Relaxed point defects in TiSi17N24 (Pm)

Each is one defect in a periodic cell, named by the atoms that it adds and removes. Nearby atoms may have rearranged, and its site needn't be the most stable one. Unless it was free, the lattice is the bulk crystal's, which may come from another functional.

One N vacancy (N71Si51Ti3, charge -3), loosely relaxed in r2SCAN:
125
Lattice="3.7941 -8.7861 -6.6121 -7.6283 -8.7861 -0.0231 -3.8342 8.7861 -6.6352" pbc="T T T"
N -2.449 -2.913 -13.074
Si -2.448 -4.368 -12.114
Si -2.375 -1.466 -12.065
Si -5.412 -4.344 -11.757
Si -5.54 -7.322 -11.671
N -6.256 -5.728 -11.298
N -3.891 -7.214 -11.074
N -1.041 -4.388 -11.104
N -3.822 -4.323 -11.076
N -3.813 -1.451 -11.058
N -0.972 -1.534 -11.136
N -0.987 1.556 -11.126
Ti -7.342 -8.73 -10.633
Si -7.824 -5.838 -10.61
Si -0.217 -2.944 -10.592
N -5.596 -8.047 -9.464
Si -3.699 -10.235 -9.299
Si -3.985 -7.248 -9.303
Si -3.615 -4.353 -9.346
Si -3.639 -1.443 -9.332
Si -3.623 1.482 -9.318
N -2.822 -11.716 -8.852
N -7.566 -5.867 -8.885
N -2.819 -5.812 -8.863
N -7.672 -2.901 -8.873
N -2.947 -8.727 -8.769
N -0.022 -5.88 -8.847
N -0.033 -3.036 -8.847
N -2.806 -2.886 -8.839
N -2.88 0.017 -8.78
N -2.791 2.936 -8.818
N -0.046 -8.784 -8.704
N -0.124 -0.246 -8.703
N -7.63 0.019 -8.699
N -5.205 -13.256 -8.624
N -5.191 -4.249 -8.635
N -5.226 -1.415 -8.602
N -5.219 1.498 -8.603
N -5.21 -10.439 -8.499
Si -5.867 -5.841 -8.27
Si -6.086 -11.84 -8.164
Si -6.165 -9.008 -8.204
Si -6.078 -2.875 -8.18
Si -6.076 2.953 -8.187
Si 1.565 -5.904 -8.148
Si -6.027 0.036 -8.088
Si -1.432 -11.701 -7.816
Si -1.512 -8.749 -7.775
Si -1.452 -5.846 -7.834
Si -9.047 -2.923 -7.802
Si -1.414 -2.937 -7.81
Si -1.472 -0.046 -7.774
Si -1.328 2.913 -7.834
Si -9.067 0.01 -7.745
N -1.441 -13.154 -6.865
N -1.483 -10.244 -6.857
N -9.036 -4.415 -6.89
N -9.115 1.493 -6.866
N -1.432 1.457 -6.861
N -1.472 -7.283 -6.838
N -1.456 -4.394 -6.841
N -9.119 -1.472 -6.837
N -1.513 -1.51 -6.811
N -6.228 -5.848 -6.501
N -6.301 -2.913 -6.456
N -6.273 2.969 -6.476
N -6.309 -11.781 -6.441
N -6.144 -8.8 -6.44
N 1.449 -8.784 -6.375
N 1.373 -5.872 -6.424
N -6.197 0.025 -6.357
Si -6.271 -10.301 -5.52
Si -6.262 -7.295 -5.549
Si -6.244 -4.398 -5.533
Si -6.35 -1.481 -5.458
Si -6.334 1.541 -5.464
Si 1.452 -7.319 -5.43
Si 1.375 -4.429 -5.448
Si -9.21 -4.441 -5.153
Si -1.566 -10.236 -5.122
Si -1.559 -7.295 -5.112
Si -1.6 -4.396 -5.11
Si -1.608 -1.494 -5.101
Si -1.594 1.453 -5.137
Si -9.37 -1.456 -5.048
N -2.426 -11.674 -4.657
N -2.356 -8.765 -4.678
N -10.049 -3.059 -4.67
N -2.384 -0.013 -4.688
N -2.428 2.894 -4.661
N -2.42 -5.853 -4.634
N -2.435 -2.947 -4.622
N -4.846 -13.181 -4.454
N -4.906 -10.394 -4.495
N -7.631 -7.328 -4.471
N -4.902 -7.187 -4.494
N -7.612 -4.43 -4.467
N -4.827 -4.393 -4.503
N -4.942 -1.608 -4.466
N -4.914 1.624 -4.499
N 0.027 -7.299 -4.409
N -0.011 -4.407 -4.405
N -7.705 -1.463 -4.409
N -0.012 -1.483 -4.427
Si -4.024 -11.753 -3.962
Si -4.029 -5.822 -3.968
Si -4.045 -2.962 -3.955
Ti -4.131 0.015 -3.958
Si -4.031 2.975 -3.96
Ti -4.093 -8.789 -3.927
Si -7.417 -7.324 -2.743
Si -7.42 -4.399 -2.741
Si 0.213 -4.398 -2.684
Si 0.207 -1.47 -2.703
N -6.576 -8.791 -2.262
N -6.613 -5.861 -2.234
N -3.833 -5.836 -2.245
N -3.823 -2.926 -2.236
N 1.001 -2.931 -2.177
N -1.387 -4.382 -1.995
N -1.387 -1.457 -1.994
N -1.376 1.43 -1.989
Si -2.228 -2.92 -1.543
Si -2.226 -0.01 -1.484
Si -5.222 -5.852 -1.179

One N vacancy (N71Si51Ti3, charge +1), loosely relaxed in r2SCAN:
125
Lattice="3.7941 -8.7861 -6.6121 -7.6283 -8.7861 -0.0231 -3.8342 8.7861 -6.6352" pbc="T T T"
N -2.457 -2.932 -13.068
Si -2.456 -4.388 -12.109
Si -2.468 -1.483 -12.111
Si -5.43 -7.298 -11.747
Si -5.422 -4.388 -11.737
N -6.266 -5.849 -11.266
N -3.831 -4.402 -11.055
N -1.046 -4.376 -11.089
N -1.035 -1.543 -11.127
N -1.034 1.543 -11.125
N -3.868 -7.339 -11.044
N -3.825 -1.483 -11.043
Si -7.864 -5.823 -10.584
Si -0.235 -2.961 -10.562
Ti -0.149 -0.001 -10.568
Si -3.623 -10.253 -9.317
Si -3.623 -7.317 -9.316
Si -3.632 -4.391 -9.33
Si -3.624 -1.469 -9.32
Si -3.624 1.47 -9.321
N -7.662 -5.855 -8.869
N -7.667 -2.928 -8.86
N -2.83 -11.717 -8.819
N -2.792 -8.785 -8.838
N -2.83 -5.855 -8.819
N -0.03 -5.845 -8.84
N -2.819 -2.933 -8.828
N -0.035 -2.925 -8.847
N -2.798 0.001 -8.836
N -2.817 2.934 -8.832
N -7.615 -8.783 -8.738
N 0.001 -8.787 -8.693
N -7.619 -0.002 -8.703
N -5.228 -13.179 -8.64
N -5.225 -10.242 -8.628
N -5.225 -7.33 -8.627
N -5.227 -4.389 -8.632
N -5.206 -1.463 -8.599
N -5.205 1.466 -8.598
Si -6.068 -11.723 -8.189
Si 1.569 -5.858 -8.161
Si -6.067 -5.849 -8.186
Si -6.068 -2.927 -8.183
Si -6.067 2.932 -8.184
Si -6.013 -8.786 -8.092
Si -6.014 0.002 -8.109
Si -1.418 -11.72 -7.795
Si -1.418 -5.852 -7.794
Si -9.062 -2.938 -7.823
Si -1.419 -2.936 -7.796
Si -9.059 0 -7.796
Si -1.43 0.001 -7.758
Si -1.421 2.937 -7.798
Si -1.42 -8.787 -7.739
N -9.078 -4.39 -6.863
N -9.127 -1.459 -6.853
N -9.127 1.459 -6.852
N -1.452 -13.182 -6.837
N -1.457 -10.27 -6.827
N -1.455 -7.304 -6.828
N -1.446 -4.393 -6.843
N -1.448 -1.477 -6.842
N -1.45 1.48 -6.842
N -6.264 -11.732 -6.469
N -6.265 -5.844 -6.467
N -6.279 -2.936 -6.461
N -6.282 2.944 -6.461
N -6.173 -8.788 -6.378
N 1.448 -8.786 -6.373
N 1.382 -5.855 -6.434
N -6.168 0.003 -6.374
Si -6.282 -10.294 -5.491
Si -6.28 -7.282 -5.489
Si 1.367 -7.304 -5.475
Si -6.244 -4.392 -5.497
Si 1.376 -4.398 -5.477
Si -6.276 -1.496 -5.494
Si -6.278 1.503 -5.494
Si -1.584 -10.268 -5.097
Si -1.583 -7.305 -5.097
Si -9.216 -4.4 -5.129
Si -1.6 -4.39 -5.106
Si -9.223 -1.49 -5.136
Si -1.605 -1.477 -5.112
Si -1.605 1.479 -5.112
N -2.36 -8.787 -4.668
N -10.06 -2.939 -4.657
N -2.391 0.002 -4.694
N -2.425 -11.725 -4.628
N -2.424 -5.85 -4.63
N -2.439 -2.933 -4.648
N -2.439 2.939 -4.648
N -4.838 -13.193 -4.478
N -4.909 -10.403 -4.477
N -4.907 -7.182 -4.476
N -4.834 -4.397 -4.479
N -4.931 -1.616 -4.452
N -4.931 1.626 -4.455
N -7.65 -7.303 -4.443
N 0.01 -7.307 -4.409
N -7.624 -4.386 -4.446
N -0.002 -4.39 -4.427
N -0.022 -1.478 -4.42
N -7.661 -1.446 -4.432
Si -4.032 -11.76 -3.952
Si -4.029 -5.823 -3.953
Ti -4.1 -8.792 -3.936
Si -4.032 -2.971 -3.949
Ti -4.118 0.004 -3.936
Si -4.034 2.978 -3.949
Si -7.425 -7.315 -2.727
Si -7.428 -4.392 -2.721
Si 0.2 -4.394 -2.703
Si 0.204 -1.471 -2.705
N -6.581 -8.785 -2.259
N -6.625 -5.853 -2.211
N -3.833 -5.864 -2.225
N -3.823 -2.941 -2.226
N 1.003 -2.932 -2.191
N -1.39 -4.396 -1.995
N -1.374 -1.463 -1.974
N -1.375 1.461 -1.975
Si -2.224 -2.93 -1.548
Si -2.188 -0.001 -1.49
Si -5.226 -5.848 -1.186

One N vacancy (N71Si51Ti3, charge -1), loosely relaxed in r2SCAN:
125
Lattice="3.7941 -8.7861 -6.6121 -7.6283 -8.7861 -0.0231 -3.8342 8.7861 -6.6352" pbc="T T T"
N -2.474 -2.932 -13.073
Si -2.459 -4.384 -12.109
Si -2.423 -1.482 -12.087
Si -5.573 -7.289 -11.658
Si -5.419 -4.336 -11.746
N -6.265 -5.719 -11.268
N -1.008 -1.573 -11.154
N -1.008 1.571 -11.155
N -3.829 -4.364 -11.056
N -1.056 -4.4 -11.091
N -3.907 -7.307 -11.033
N -3.82 -1.466 -11.045
Ti -7.537 -8.788 -10.691
Si -7.853 -5.82 -10.619
Si -0.223 -2.968 -10.595
Si -3.627 -10.256 -9.333
Si -3.626 -7.312 -9.333
Si -3.63 -4.384 -9.335
Si -3.619 -1.461 -9.322
Si -3.619 1.464 -9.322
N -2.784 -8.783 -8.855
N -0.026 -5.854 -8.852
N -7.651 -5.847 -8.885
N -7.666 -2.922 -8.858
N -0.025 -2.945 -8.859
N -2.821 -11.721 -8.83
N -7.576 -8.791 -8.777
N -2.825 -5.846 -8.824
N -2.82 -2.927 -8.82
N -2.804 0.001 -8.82
N -2.822 2.931 -8.824
N 0.004 -8.783 -8.704
N -7.633 0.002 -8.68
N -5.218 -13.183 -8.626
N -5.197 -10.249 -8.583
N -5.198 -7.326 -8.585
N -5.219 -4.385 -8.62
N -5.207 -1.459 -8.592
N -5.208 1.463 -8.594
Si -6.066 -11.722 -8.191
Si -6.065 -5.852 -8.193
Si 1.567 -5.857 -8.155
Si -6.069 -2.926 -8.179
Si -6.07 2.929 -8.177
Si -6.009 -8.787 -8.092
Si -6.023 0.001 -8.091
Si -1.413 -11.712 -7.806
Si -1.42 -8.779 -7.752
Si -1.414 -5.848 -7.805
Si -9.057 -2.93 -7.797
Si -1.403 -2.933 -7.814
Si -1.382 -0.005 -7.809
Si -1.401 2.926 -7.818
Si -9.072 -0.001 -7.735
N -9.058 -4.414 -6.876
N -1.422 -1.476 -6.858
N -1.42 1.463 -6.861
N -1.438 -13.16 -6.848
N -1.459 -10.257 -6.837
N -1.46 -7.299 -6.835
N -1.442 -4.39 -6.849
N -9.136 -1.479 -6.823
N -9.137 1.476 -6.822
N -6.271 -11.729 -6.466
N -6.263 -5.848 -6.468
N -6.289 -2.943 -6.458
N -6.294 2.944 -6.459
N -6.176 -8.787 -6.372
N 1.446 -8.784 -6.369
N 1.357 -5.848 -6.435
N -6.198 0 -6.36
Si -6.282 -10.291 -5.489
Si -6.281 -7.285 -5.489
Si 1.411 -7.3 -5.452
Si -6.249 -4.399 -5.499
Si 1.374 -4.396 -5.473
Si -6.339 -1.504 -5.477
Si -6.34 1.505 -5.476
Si -1.575 -10.239 -5.102
Si -1.573 -7.295 -5.101
Si -9.213 -4.454 -5.141
Si -1.602 -4.389 -5.114
Si -1.601 -1.482 -5.131
Si -1.602 1.448 -5.133
Si -9.367 -1.5 -5.047
N -2.363 -8.767 -4.669
N -10.055 -3.07 -4.654
N -2.445 -2.931 -4.668
N -2.401 -0.017 -4.714
N -2.444 2.886 -4.667
N -2.428 -11.676 -4.634
N -2.427 -5.845 -4.636
N -4.854 -13.169 -4.469
N -4.914 -10.387 -4.468
N -4.911 -7.178 -4.468
N -4.831 -4.397 -4.486
N -4.951 -1.619 -4.464
N -4.954 1.613 -4.463
N -7.652 -7.323 -4.441
N 0.014 -7.301 -4.41
N -7.619 -4.429 -4.446
N -0.01 -4.386 -4.423
N -7.7 -1.478 -4.421
N -0.024 -1.482 -4.416
Si -4.038 -2.964 -3.964
Ti -4.135 -0.001 -3.95
Si -4.039 2.961 -3.965
Si -4.032 -11.748 -3.95
Ti -4.101 -8.784 -3.911
Si -4.03 -5.82 -3.948
Si -7.422 -7.319 -2.719
Si -7.423 -4.398 -2.722
Si 0.202 -4.397 -2.698
Si 0.206 -1.473 -2.695
N -6.581 -8.789 -2.246
N -6.62 -5.856 -2.207
N -3.834 -5.86 -2.223
N -3.819 -2.93 -2.243
N 1.003 -2.937 -2.182
N -1.393 -4.397 -1.995
N -1.376 -1.462 -1.972
N -1.374 1.461 -1.968
Si -2.228 -2.929 -1.543
Si -2.191 0 -1.478
Si -5.224 -5.859 -1.159

One N vacancy (N71Si51Ti3, charge -2, atomic moments summing to 0.7 μB), loosely relaxed in r2SCAN:
125
Lattice="3.7941 -8.7861 -6.6121 -7.6283 -8.7861 -0.0231 -3.8342 8.7861 -6.6352" pbc="T T T"
N -2.483 -2.935 -13.076
Si -2.455 -4.384 -12.108
Si -2.421 -1.488 -12.074
Si -5.42 -4.339 -11.745
Si -5.597 -7.322 -11.647
N -6.264 -5.717 -11.269
N -3.827 -4.359 -11.056
N -1.052 -4.413 -11.093
N -1.041 -1.612 -11.128
N -1.041 1.607 -11.13
N -3.906 -7.301 -11.035
N -3.831 -1.463 -11.046
Ti -7.521 -8.789 -10.775
Si -7.853 -5.817 -10.619
Si -0.222 -2.973 -10.595
Si -3.633 -10.257 -9.336
Si -3.632 -7.311 -9.337
Si -3.628 -4.383 -9.335
Si -3.617 -1.459 -9.325
Si -3.618 1.462 -9.323
N -2.777 -8.784 -8.866
N -0.024 -5.863 -8.854
N -7.647 -5.836 -8.882
N -0.021 -2.961 -8.855
N -7.663 -2.922 -8.862
N -2.817 -11.722 -8.834
N -7.586 -8.793 -8.778
N -2.82 -5.844 -8.828
N -2.823 -2.927 -8.815
N -2.812 0.001 -8.814
N -2.825 2.931 -8.817
N 0.009 -8.783 -8.694
N -7.631 0.004 -8.682
N -5.213 -13.186 -8.62
N -5.182 -10.258 -8.557
N -5.182 -7.317 -8.56
N -5.214 -4.384 -8.618
N -5.208 -1.46 -8.594
N -5.211 1.465 -8.596
Si -6.063 -11.72 -8.188
Si -6.061 -5.855 -8.192
Si 1.567 -5.858 -8.152
Si -6.067 -2.928 -8.18
Si -6.07 2.931 -8.177
Si -6.032 -8.788 -8.131
Si -6.024 0.001 -8.091
Si -1.414 -11.712 -7.808
Si -1.42 -8.778 -7.755
Si -1.413 -5.847 -7.807
Si -9.05 -2.929 -7.794
Si -1.4 -2.93 -7.815
Si -1.368 -0.005 -7.823
Si -1.397 2.923 -7.817
Si -9.065 -0.002 -7.726
N -9.057 -4.416 -6.875
N -1.429 -1.476 -6.858
N -1.426 1.463 -6.861
N -1.435 -13.158 -6.849
N -1.461 -10.256 -6.84
N -1.463 -7.298 -6.838
N -1.444 -4.39 -6.85
N -9.115 -1.484 -6.826
N -9.116 1.481 -6.825
N -6.277 -11.732 -6.463
N -6.267 -5.844 -6.467
N -6.288 -2.945 -6.46
N -6.291 2.945 -6.461
N -6.165 -8.787 -6.377
N 1.452 -8.784 -6.356
N 1.345 -5.846 -6.436
N -6.195 0 -6.359
Si -6.28 -10.286 -5.496
Si -6.279 -7.288 -5.497
Si -6.252 -4.399 -5.499
Si 1.376 -4.396 -5.471
Si -6.344 -1.505 -5.474
Si -6.344 1.506 -5.474
Si 1.413 -7.294 -5.438
Si -1.581 -10.236 -5.105
Si -1.579 -7.296 -5.104
Si -9.215 -4.451 -5.14
Si -1.6 -4.389 -5.115
Si -1.598 -1.481 -5.134
Si -1.599 1.444 -5.136
Si -9.391 -1.467 -5.035
N -2.372 -8.765 -4.681
N -10.054 -3.072 -4.653
N -2.441 -2.932 -4.665
N -2.396 -0.02 -4.712
N -2.438 2.881 -4.663
N -2.429 -11.674 -4.639
N -2.43 -5.843 -4.639
N -4.853 -13.16 -4.469
N -4.918 -10.389 -4.468
N -4.916 -7.167 -4.468
N -4.831 -4.393 -4.489
N -4.949 -1.62 -4.471
N -4.95 1.607 -4.468
N -7.649 -7.326 -4.44
N 0.003 -7.301 -4.409
N -7.619 -4.432 -4.444
N -0.01 -4.387 -4.42
N -7.7 -1.485 -4.423
N -0.022 -1.482 -4.415
Si -4.031 -11.746 -3.951
Si -4.038 -2.961 -3.967
Si -4.036 2.954 -3.969
Ti -4.109 -8.781 -3.912
Si -4.032 -5.815 -3.949
Ti -4.133 -0.004 -3.945
Si -7.419 -7.32 -2.718
Si -7.422 -4.399 -2.721
Si 0.205 -4.396 -2.694
Si 0.209 -1.472 -2.694
N -6.575 -8.789 -2.247
N -6.616 -5.857 -2.206
N -3.832 -5.851 -2.226
N -3.819 -2.925 -2.246
N 1.006 -2.937 -2.179
N -1.392 -4.394 -1.994
N -1.374 -1.461 -1.968
N -1.371 1.46 -1.962
Si -2.229 -2.928 -1.542
Si -2.188 0 -1.465
Si -5.219 -5.861 -1.156

One Ti vacancy (N72Si51Ti2, charge -4), loosely relaxed in r2SCAN:
125
Lattice="3.7941 -8.7861 -6.6121 -7.6283 -8.7861 -0.0231 -3.8342 8.7861 -6.6352" pbc="T T T"
N -2.492 -2.923 -13.086
Si -2.429 -4.351 -12.1
Si -2.412 -1.467 -12.036
Si -5.484 -7.381 -11.719
Si -5.438 -4.424 -11.736
N -6.193 -8.785 -11.327
N -6.264 -5.866 -11.277
N -3.839 -7.273 -11.059
N -3.83 -4.382 -11.064
N -1.015 -4.373 -11.098
N -3.88 -1.462 -11.063
N -1.216 -1.607 -10.965
N -1.22 1.597 -10.962
Si -7.891 -5.953 -10.593
Si -0.261 -2.843 -10.568
Si -3.631 -10.261 -9.351
Si -3.628 -7.312 -9.35
Si -3.588 -1.456 -9.358
Si -3.59 1.46 -9.358
Si -3.626 -4.388 -9.339
N -2.767 -8.788 -8.889
N -0.023 -5.869 -8.852
N -7.652 -5.823 -8.855
N -7.65 -2.944 -8.871
N -2.81 -11.729 -8.842
N -2.811 -5.847 -8.836
N -0.02 -2.977 -8.83
N -2.846 -2.943 -8.793
N -2.853 0.002 -8.775
N -2.851 2.947 -8.789
N -7.597 -8.79 -8.656
N 0.01 -8.789 -8.695
N -7.619 0.005 -8.721
N -5.212 -13.184 -8.626
N -5.169 -10.264 -8.574
N -5.168 -7.321 -8.576
N -5.218 -4.403 -8.637
N -5.21 -1.469 -8.623
N -5.214 1.477 -8.624
Si -6.065 -11.709 -8.185
Si -6.072 -8.793 -8.162
Si -6.067 -5.877 -8.2
Si -6.052 -2.935 -8.201
Si -6.053 2.939 -8.187
Si 1.566 -5.857 -8.147
Si -6.004 0.003 -8.129
Si -1.418 -11.723 -7.803
Si -1.425 -8.788 -7.762
Si -1.411 -5.85 -7.808
Si -9.036 -2.935 -7.821
Si -1.41 -2.923 -7.81
Si -9.044 -0.001 -7.751
Si -1.364 0.001 -7.831
Si -1.411 2.925 -7.806
N -9.071 -4.391 -6.867
N -9.061 -1.494 -6.871
N -9.064 1.495 -6.873
N -1.45 -13.179 -6.849
N -1.489 -10.268 -6.849
N -1.488 -7.308 -6.849
N -1.448 -4.397 -6.845
N -1.493 -1.489 -6.837
N -1.492 1.489 -6.837
N -6.252 -11.745 -6.454
N -6.253 -5.85 -6.463
N -6.254 -2.946 -6.475
N -6.253 2.966 -6.469
N 1.419 -8.785 -6.365
N 1.343 -5.86 -6.446
N -6.162 0.009 -6.386
N -6.065 -8.796 -6.344
Si -6.257 -10.297 -5.494
Si -6.262 -7.3 -5.497
Si -6.254 -4.397 -5.507
Si 1.412 -4.43 -5.465
Si -6.289 -1.5 -5.498
Si -6.284 1.523 -5.494
Si 1.42 -7.317 -5.403
Si -1.606 -10.27 -5.11
Si -1.607 -7.318 -5.114
Si -9.242 -4.36 -5.131
Si -1.584 -4.396 -5.114
Si -1.599 -1.474 -5.131
Si -9.282 -1.405 -5.108
Si -1.602 1.487 -5.13
N -2.433 -11.736 -4.655
N -2.425 -8.792 -4.717
N -2.441 -5.846 -4.659
N -10.059 -2.92 -4.662
N -2.375 0.004 -4.676
N -2.423 -2.942 -4.64
N -2.417 2.949 -4.634
N -4.812 -13.211 -4.478
N -7.63 -4.4 -4.454
N -4.835 -4.383 -4.487
N -4.895 -1.606 -4.5
N -4.892 1.628 -4.493
N -4.92 -10.439 -4.436
N -7.644 -7.313 -4.446
N -0.05 -7.318 -4.428
N -4.922 -7.152 -4.441
N 0.007 -4.398 -4.423
N -7.634 -1.513 -4.448
N -0.016 -1.48 -4.422
Si -4.023 -11.801 -3.955
Si -4.027 -5.807 -3.953
Si -4.024 -2.959 -3.965
Si -4.022 3 -3.965
Ti -4.142 -8.799 -3.941
Ti -4.11 0.014 -3.941
Si -7.419 -7.318 -2.727
Si -7.427 -4.394 -2.731
Si 0.206 -4.397 -2.697
Si 0.21 -1.471 -2.702
N -6.57 -8.787 -2.252
N -6.614 -5.853 -2.222
N -3.819 -5.825 -2.236
N -3.825 -2.923 -2.243
N 1.008 -2.934 -2.187
N -1.396 -4.378 -2.013
N -1.371 -1.456 -1.974
N -1.367 1.46 -1.969
Si -2.231 -2.92 -1.537
Si -2.186 0.003 -1.448
Si -5.207 -5.854 -1.186

One Ti vacancy (N72Si51Ti2, charge -3, atomic moments summing to 0.7 μB), loosely relaxed in r2SCAN:
125
Lattice="3.7941 -8.7861 -6.6121 -7.6283 -8.7861 -0.0231 -3.8342 8.7861 -6.6352" pbc="T T T"
N -2.477 -2.919 -13.078
Si -2.429 -4.353 -12.099
Si -2.4 -1.465 -12.031
Si -5.488 -7.374 -11.702
Si -5.435 -4.421 -11.733
N -6.195 -8.785 -11.261
N -6.262 -5.859 -11.266
N -3.838 -7.276 -11.058
N -3.828 -4.38 -11.06
N -1.018 -4.375 -11.091
N -3.873 -1.465 -11.063
N -1.196 -1.597 -10.955
N -1.198 1.595 -10.952
Si -7.888 -5.934 -10.593
Si -0.259 -2.852 -10.569
Si -3.61 -10.268 -9.357
Si -3.608 -7.306 -9.356
Si -3.602 -1.465 -9.361
Si -3.606 1.473 -9.359
Si -3.625 -4.386 -9.338
N -2.765 -8.789 -8.884
N -7.652 -5.833 -8.853
N -7.659 -2.93 -8.875
N -2.807 -11.735 -8.84
N -0.018 -5.863 -8.848
N -2.809 -5.844 -8.83
N -0.017 -2.961 -8.829
N -2.845 -2.939 -8.79
N -2.863 0.005 -8.791
N -2.851 2.949 -8.789
N 0.013 -8.789 -8.693
N -7.619 0.004 -8.7
N -5.209 -13.19 -8.628
N -5.163 -10.271 -8.59
N -7.603 -8.792 -8.625
N -5.165 -7.314 -8.593
N -5.22 -4.397 -8.639
N -5.21 -1.466 -8.62
N -5.214 1.476 -8.619
Si -6.061 -11.723 -8.189
Si -5.999 -8.792 -8.193
Si -6.065 -5.863 -8.203
Si -6.059 -2.93 -8.202
Si -6.06 2.939 -8.189
Si 1.572 -5.863 -8.143
Si -6.003 0.004 -8.119
Si -1.414 -11.728 -7.801
Si -1.42 -8.789 -7.758
Si -1.406 -5.85 -7.805
Si -9.044 -2.925 -7.817
Si -1.408 -2.929 -7.813
Si -1.449 0.006 -7.809
Si -1.413 2.937 -7.809
Si -9.054 -0.001 -7.748
N -9.073 -4.386 -6.867
N -9.085 -1.484 -6.856
N -9.086 1.485 -6.857
N -1.449 -13.185 -6.846
N -1.483 -10.271 -6.849
N -1.482 -7.309 -6.848
N -1.443 -4.394 -6.845
N -1.475 -1.476 -6.846
N -1.48 1.484 -6.845
N -6.254 -11.75 -6.461
N -6.257 -5.847 -6.471
N -6.26 -2.944 -6.477
N -6.257 2.966 -6.469
N -6.155 -8.797 -6.413
N 1.436 -8.785 -6.36
N 1.358 -5.866 -6.438
N -6.155 0.009 -6.381
Si -6.273 -10.3 -5.512
Si -6.277 -7.298 -5.516
Si -6.255 -4.395 -5.509
Si 1.408 -4.431 -5.464
Si -6.289 -1.5 -5.499
Si -6.283 1.523 -5.495
Si 1.433 -7.321 -5.395
Si -1.599 -10.272 -5.112
Si -1.6 -7.315 -5.115
Si -9.239 -4.362 -5.13
Si -1.586 -4.397 -5.114
Si -1.603 -1.474 -5.127
Si -9.285 -1.41 -5.092
Si -1.605 1.487 -5.125
N -2.432 -11.733 -4.652
N -2.408 -8.792 -4.708
N -2.441 -5.849 -4.657
N -10.056 -2.925 -4.652
N -2.429 -2.939 -4.652
N -2.38 0.004 -4.691
N -2.421 2.946 -4.643
N -4.817 -13.2 -4.476
N -4.915 -10.412 -4.474
N -7.644 -7.317 -4.454
N -4.916 -7.178 -4.48
N -7.628 -4.402 -4.455
N -4.837 -4.393 -4.49
N -4.902 -1.613 -4.49
N -4.898 1.628 -4.484
N -0.042 -7.315 -4.427
N 0.004 -4.396 -4.424
N -7.634 -1.509 -4.447
N -0.017 -1.477 -4.429
Si -4.029 -11.784 -3.964
Si -4.033 -5.821 -3.962
Si -4.026 -2.967 -3.961
Si -4.022 2.998 -3.961
Ti -4.119 -8.798 -3.921
Ti -4.114 0.01 -3.938
Si -7.419 -7.321 -2.73
Si -7.423 -4.4 -2.732
Si 0.202 -4.392 -2.698
Si 0.209 -1.47 -2.705
N -6.568 -8.788 -2.26
N -6.612 -5.859 -2.226
N -3.828 -5.845 -2.24
N -3.821 -2.932 -2.24
N 1.008 -2.93 -2.191
N -1.399 -4.38 -2.013
N -1.371 -1.456 -1.978
N -1.365 1.457 -1.974
Si -2.228 -2.919 -1.533
Si -2.182 0.001 -1.446
Si -5.213 -5.863 -1.18
